Relaxed crystal structures

HfTi3Ni4 (Pm), relaxed in r2SCAN:
{"group": "Pm", "cell": {"a": 6.012, "b": 3.995, "c": 4.842, "beta": 103.03}, "sites": [["Hf", "1a", 0.195, 0, 0.215], ["Ti", "1a", 0.6956, 0, 0.2181], ["Ti", "1b", 0.3133, 0.5, 0.7693], ["Ti", "1b", 0.8101, 0.5, 0.7898], ["Ni", "1a", 0.0261, 0, 0.6711], ["Ni", "1a", 0.546, 0, 0.6754], ["Ni", "1b", 0.4878, 0.5, 0.3311], ["Ni", "1b", 0.9513, 0.5, 0.3388]]}

Hf2Ni3Si8 (Amm2), relaxed in r2SCAN:
{"group": "Amm2", "cell": {"a": 3.717, "b": 3.8, "c": 26.254}, "sites": [["Hf", "2b", 0.5, 0, 0.3634], ["Hf", "2b", 0.5, 0, 0.7478], ["Ni", "2a", 0, 0, 0.9099], ["Ni", "2b", 0.5, 0, 0.5938], ["Ni", "2a", 0, 0, 0.1966], ["Si", "2b", 0.5, 0, 0.9551], ["Si", "2a", 0, 0, 0.4543], ["Si", "2a", 0, 0, 0.828], ["Si", "2b", 0.5, 0, 0.045], ["Si", "2a", 0, 0, 0.5441], ["Si", "2b", 0.5, 0, 0.1489], ["Si", "2a", 0, 0, 0.65], ["Si", "2a", 0, 0, 0.2796]]}

HfZr3Ni2 (Fmm2), relaxed in r2SCAN:
{"group": "Fmm2", "cell": {"a": 5.235, "b": 8.903, "c": 9.351}, "sites": [["Hf", "4a", 0, 0, 0.163], ["Zr", "4a", 0, 0, 0.8382], ["Zr", "8c", 0, 0.6658, 0.0007], ["Ni", "8b", 0.25, 0.25, 0.2495]]}

HfNi2Si4 (Cmcm), relaxed in r2SCAN:
{"group": "Cmcm", "cell": {"a": 3.721, "b": 27.093, "c": 3.807}, "sites": [["Hf", "4c", 0, 0.4456, 0.25], ["Ni", "4c", 0, 0.1041, 0.25], ["Ni", "4c", 0, 0.298, 0.25], ["Si", "4c", 0, 0.0237, 0.25], ["Si", "4c", 0, 0.6504, 0.25], ["Si", "4c", 0, 0.8509, 0.25], ["Si", "4c", 0, 0.7492, 0.25]]}
